Relaxed surfaces of PtCd15Zn8Mg8O32 (C2/m)

Miller indices refer to the conventional cell with roughly a = 12.6 Å, b = 12.5 Å, c = 9.1 Å, beta = 89.5°. A slab's termination, or an adsorbate's site, needn't be the most stable one. Unless it was free, the lattice is the bulk crystal's, which may come from another functional.

A (001) slab (30 Cd, 16 Mg, 64 O, 2 Pt and 16 Zn atoms), relaxed in r2SCAN with the first 64 atoms held:
128
Lattice="8.9071 0 0 0.0573 8.9069 0 0 0 30.6937" pbc="T T F"
O 4.355 2.31 11.797
O 2.338 4.34 11.797
O 8.796 6.601 11.844
O 6.657 8.753 11.844
Zn 2.224 2.209 11.89
Cd 6.679 2.178 11.919
Zn 4.45 4.421 11.919
Cd 8.904 4.421 11.919
Zn 6.677 6.634 11.949
Cd 2.221 6.665 11.919
Cd 4.479 8.875 11.919
Zn 8.932 8.875 11.919
O 2.243 0.09 11.995
O 0.104 2.242 11.995
O 6.562 4.503 12.042
O 4.545 6.533 12.042
O 0.061 0.061 13.796
O 2.111 2.098 14.155
Mg 8.886 2.143 14.164
Cd 4.429 2.171 14.171
O 6.745 2.264 14.237
Cd 2.2 4.415 14.171
Mg 6.67 4.402 14.215
O 4.528 4.499 14.198
O 6.584 6.542 14.205
Mg 4.445 6.641 14.215
O 2.308 6.73 14.237
Cd 8.902 6.696 14.231
Mg 2.2 8.872 14.164
Cd 6.753 8.859 14.231
O 8.802 4.327 14.385
O 4.384 8.774 14.385
O 8.758 2.01 16.308
O 2.067 8.745 16.308
O 6.77 4.273 16.402
O 4.317 6.743 16.402
Cd 2.185 2.17 16.453
Zn 6.633 2.16 16.479
Cd 4.418 4.39 16.479
Zn 8.871 4.39 16.479
Zn 2.202 6.619 16.479
Cd 6.651 6.609 16.505
Zn 4.447 8.843 16.479
Pt 8.9 8.843 16.479
O 6.769 0.034 16.649
O 4.519 2.036 16.555
O 2.065 4.506 16.555
O 0.078 6.769 16.649
O 4.452 0.005 18.572
O 0.034 4.452 18.572
O 6.528 2.049 18.72
Mg 4.391 2.138 18.742
Cd 8.84 2.084 18.726
Mg 2.166 4.377 18.742
O 2.091 6.515 18.72
Cd 2.14 8.827 18.726
O 2.252 2.237 18.753
O 4.308 4.28 18.759
Cd 6.636 4.364 18.787
Cd 4.406 6.608 18.787
Mg 8.856 6.636 18.793
O 6.724 6.681 18.802
Mg 6.693 8.814 18.793
O 8.775 8.718 19.161
Cd 2.179 2.165 7.239
Pt 8.878 8.821 7.232
O 8.77 1.971 7.276
O 6.886 4.331 7.314
Cd 4.447 4.418 7.292
Cd 6.713 6.67 7.283
O 4.376 6.858 7.314
O 2.027 8.757 7.276
O 4.537 2.07 7.408
O 2.099 4.523 7.408
Zn 4.614 0.014 7.516
O 6.72 0.052 7.519
Zn 6.713 2.186 7.491
Zn 0.043 4.614 7.516
O 0.095 6.719 7.519
Zn 2.229 6.699 7.491
O 4.519 0.078 9.538
O 0.107 4.518 9.538
O 6.567 2.106 9.601
Cd 8.915 2.14 9.599
Mg 4.423 2.208 9.624
O 2.316 2.301 9.622
O 4.364 4.336 9.589
Mg 2.236 4.408 9.624
O 2.148 6.553 9.601
Cd 2.197 8.901 9.599
Cd 6.683 4.437 9.668
Cd 4.48 6.654 9.668
O 6.783 6.739 9.673
Mg 8.898 6.716 9.684
Mg 6.773 8.854 9.684
O 8.84 8.783 10.026
O 4.283 2.23 20.904
O 2.257 4.268 20.904
Cd 6.598 2.107 21.032
Zn 2.169 2.155 21.026
Zn 4.366 4.338 21.033
Cd 8.854 4.352 21.013
Cd 2.15 6.585 21.032
O 8.743 6.581 20.977
O 6.637 8.7 20.977
Cd 4.409 8.826 21.013
O 2.106 0.018 21.107
O 0.032 2.106 21.107
O 6.507 4.443 21.104
O 4.485 6.478 21.104
Zn 6.638 6.596 21.06
Zn 8.857 8.8 21.114
Mg 8.852 2.133 23.161
Mg 6.59 4.373 23.166
Mg 4.416 6.561 23.166
Mg 2.19 8.838 23.161
O 8.95 8.893 23.192
O 2.063 2.05 23.263
Cd 4.361 2.135 23.342
O 6.694 2.218 23.335
Cd 2.163 4.347 23.342
O 4.461 4.432 23.251
O 6.535 6.493 23.274
O 2.261 6.68 23.335
O 8.743 4.257 23.363
Cd 8.838 6.571 23.357
O 4.313 8.715 23.363
Cd 6.628 8.795 23.357

A (001) slab (30 Cd, 16 Mg, 64 O, 2 Pt and 16 Zn atoms), relaxed in r2SCAN with the first 64 atoms held:
128
Lattice="8.9071 0 0 0.0573 8.9069 0 0 0 30.863" pbc="T T F"
O 8.822 2.074 11.702
O 2.131 8.809 11.702
Cd 2.249 2.234 11.846
O 6.835 4.337 11.795
O 4.381 6.807 11.795
Pt 0 0 11.872
Zn 4.454 0 11.872
O 4.583 2.1 11.949
Zn 6.698 2.224 11.872
Zn 0.029 4.453 11.872
Cd 4.482 4.453 11.872
O 2.13 4.569 11.949
Zn 2.267 6.683 11.872
Cd 6.716 6.673 11.898
O 6.834 0.098 12.042
O 0.142 6.833 12.042
O 4.516 0.069 13.965
O 0.098 4.516 13.965
O 6.592 2.113 14.114
Cd 8.905 2.147 14.119
Mg 4.455 2.202 14.136
O 2.316 2.301 14.146
Mg 2.23 4.441 14.136
O 2.155 6.579 14.114
Cd 2.205 8.891 14.119
O 4.372 4.344 14.153
Cd 6.7 4.428 14.18
Cd 4.471 6.672 14.18
O 6.789 6.745 14.195
Mg 8.921 6.7 14.187
Mg 6.757 8.877 14.187
O 8.839 8.782 14.555
O 4.355 2.31 16.308
O 2.338 4.34 16.308
Zn 2.224 2.209 16.402
Cd 6.679 2.178 16.431
Zn 4.45 4.421 16.431
Cd 8.904 4.421 16.431
O 8.796 6.601 16.356
Cd 2.221 6.665 16.431
O 6.657 8.753 16.356
Cd 4.479 8.875 16.431
Zn 8.932 8.875 16.431
O 2.243 0.09 16.507
O 0.104 2.242 16.507
Zn 6.677 6.634 16.461
O 6.562 4.503 16.554
O 4.545 6.533 16.554
O 0.061 0.061 18.308
O 2.111 2.098 18.667
Mg 8.886 2.143 18.676
Cd 4.429 2.171 18.682
O 6.745 2.264 18.749
Cd 2.2 4.415 18.682
Mg 6.67 4.402 18.727
O 4.528 4.499 18.71
O 6.584 6.542 18.716
Mg 4.445 6.641 18.727
O 2.308 6.73 18.749
Cd 8.902 6.696 18.743
Mg 2.2 8.872 18.676
Cd 6.753 8.859 18.743
O 8.802 4.327 18.897
O 4.384 8.774 18.897
Cd 4.488 0.017 7.219
Cd 6.726 2.263 7.242
Cd 0.046 4.488 7.219
Cd 2.306 6.711 7.242
O 8.865 6.75 7.235
O 6.807 8.822 7.235
Zn 0.018 0.018 7.3
O 2.246 0.114 7.336
O 0.128 2.245 7.336
O 4.41 2.368 7.295
O 2.396 4.395 7.295
Zn 2.253 2.238 7.432
Zn 4.527 4.497 7.496
O 6.647 4.562 7.473
O 4.605 6.617 7.473
Zn 6.712 6.669 7.478
O 0.127 0.126 9.225
Mg 2.201 0.005 9.545
O 2.153 2.14 9.544
Mg 0.019 2.201 9.545
Cd 6.754 0.03 9.606
Cd 4.504 2.215 9.587
O 6.813 2.325 9.628
Mg 6.756 4.445 9.617
Cd 2.244 4.49 9.587
O 4.604 4.574 9.614
O 6.65 6.608 9.607
Mg 4.488 6.727 9.617
Cd 0.074 6.754 9.606
O 2.369 6.798 9.628
O 8.861 4.385 9.761
O 4.442 8.832 9.761
O 8.773 2.067 20.833
O 2.123 8.76 20.833
O 6.77 4.283 20.904
O 4.327 6.742 20.904
O 4.529 2.028 21.031
Cd 2.183 2.169 20.967
Zn 6.652 2.169 21.003
Zn 8.853 4.3 20.994
Cd 4.434 4.406 20.978
O 2.057 4.516 21.031
Zn 2.212 6.637 21.003
Cd 6.66 6.617 21.01
Zn 4.357 8.826 20.994
Pt 8.957 8.899 21.035
O 6.839 0.055 21.14
O 0.099 6.838 21.14
O 4.445 0.005 23.094
Mg 4.421 2.117 23.09
O 0.034 4.445 23.094
Mg 2.146 4.408 23.09
O 6.538 2.079 23.215
O 2.269 2.255 23.245
O 4.311 4.283 23.241
O 2.121 6.524 23.215
Mg 8.894 6.692 23.213
Mg 6.749 8.851 23.213
Cd 6.659 4.362 23.303
Cd 4.404 6.631 23.303
O 6.733 6.69 23.286
Cd 8.839 2.04 23.353
Cd 2.097 8.825 23.353
O 8.763 8.706 23.898

A (110) slab (30 Cd, 16 Mg, 64 O, 2 Pt and 16 Zn atoms), relaxed in r2SCAN with the first 64 atoms held:
128
Lattice="8.9071 0 0 -0.0643 9.1187 0 0 0 30.1977" pbc="T T F"
O 6.714 4.36 11.638
Mg 6.815 2.19 11.747
O -0.011 2.559 11.654
O 4.441 6.901 11.676
O 2.124 8.824 11.661
O 4.631 1.968 11.844
Cd 2.262 2.122 11.759
Zn 0.083 4.435 11.76
Cd 4.536 4.435 11.76
Mg 2.257 6.679 11.773
Cd 6.81 6.747 11.76
Pt 0.05 8.994 11.76
Zn 4.504 8.994 11.76
O 6.948 0.045 11.859
O 2.358 4.509 11.882
O 0.176 6.311 11.866
O -0.034 8.809 13.833
Cd 0.112 2.107 13.923
O 6.707 2.102 13.889
O 2.226 6.655 13.905
O 4.633 9.056 13.861
Mg 4.57 2.123 13.977
Zn 2.338 4.389 14.001
Cd 6.794 4.419 13.97
O 0.219 4.494 14.035
Mg 0.094 6.664 13.951
Cd 4.544 6.67 13.979
Cd 2.299 8.952 13.994
Zn 6.748 8.978 13.983
O 2.431 2.133 14.077
O 4.469 4.295 14.101
O 6.859 6.736 14.073
O 4.487 2.125 16.12
O 2.453 4.281 16.131
O 0.009 6.87 16.136
O 6.885 8.887 16.097
Mg 2.345 2.108 16.217
Cd 6.815 2.152 16.204
Cd 0.111 4.403 16.213
Zn 4.565 4.403 16.213
Cd 2.315 6.654 16.223
Mg 6.784 6.699 16.21
Zn 0.079 8.963 16.213
Cd 4.533 8.963 16.213
O 0.213 1.937 16.29
O 6.677 4.526 16.296
O 4.643 6.681 16.307
O 2.18 9.038 16.33
O 4.66 4.511 18.326
O 6.699 6.674 18.349
O 2.27 2.071 18.354
Cd 4.585 2.136 18.448
O 0.004 4.313 18.392
Zn 6.791 4.418 18.426
Mg 4.559 6.683 18.449
Zn 2.317 8.947 18.443
Cd 6.766 8.973 18.432
Mg 0.128 2.143 18.476
O 6.903 2.151 18.521
Cd 2.336 4.388 18.457
Cd 0.11 6.699 18.503
O 2.423 6.705 18.538
O 4.432 8.87 18.566
O 0.192 9.116 18.594
O 4.439 1.976 7.234
Cd 6.731 2.202 7.241
O 2.557 4.331 7.214
Cd 0.051 4.406 7.185
Cd 4.47 8.949 7.229
O 6.533 4.539 7.313
O -0.034 6.618 7.253
Cd 2.235 6.725 7.257
O 7.006 8.901 7.258
Zn 0.11 0.033 7.405
O 0.169 2.168 7.377
Mg 2.325 2.15 7.43
Zn 4.532 4.625 7.41
Mg 6.775 6.714 7.427
O 4.591 6.79 7.386
O 2.016 9.068 7.418
O 2.218 2.134 9.467
Cd 4.541 2.182 9.537
Zn 6.755 4.443 9.513
O 8.854 4.371 9.464
Cd 2.265 4.464 9.529
O 4.614 4.59 9.458
O 6.635 6.708 9.464
Zn 2.265 8.974 9.53
Cd 6.699 9.042 9.525
O 6.846 2.232 9.598
Mg 0.06 2.252 9.572
Cd 0.062 6.733 9.586
O 2.372 6.774 9.616
Mg 4.493 6.772 9.569
O 0.2 0.075 9.685
O 4.375 8.919 9.659
Mg 6.88 2.171 20.635
O 0.05 2.479 20.579
O 6.779 4.286 20.557
O 4.494 6.838 20.599
O 2.158 8.753 20.573
O 6.987 0.017 20.712
O 4.693 1.891 20.737
Cd 2.31 2.041 20.667
Zn 0.129 4.354 20.651
Cd 4.601 4.392 20.695
O 2.406 4.459 20.748
Mg 2.331 6.645 20.66
Cd 6.852 6.66 20.679
Pt 0.075 8.926 20.674
Zn 4.55 8.912 20.676
O 0.244 6.225 20.759
O 8.782 8.751 22.748
Mg 4.579 2.049 22.771
O 6.762 2.106 22.815
Zn 2.36 4.49 22.832
Mg 0.13 6.522 22.755
O 2.284 6.666 22.821
O 4.793 8.964 22.801
Zn 6.774 9.108 22.754
Cd 0.217 2.127 22.891
O 2.491 1.856 22.954
O 4.349 4.216 23.007
Cd 6.863 4.292 23.007
O 6.918 6.461 22.96
Cd 4.633 6.626 22.953
Cd 2.342 8.829 22.964
O 0.394 4.41 23.069
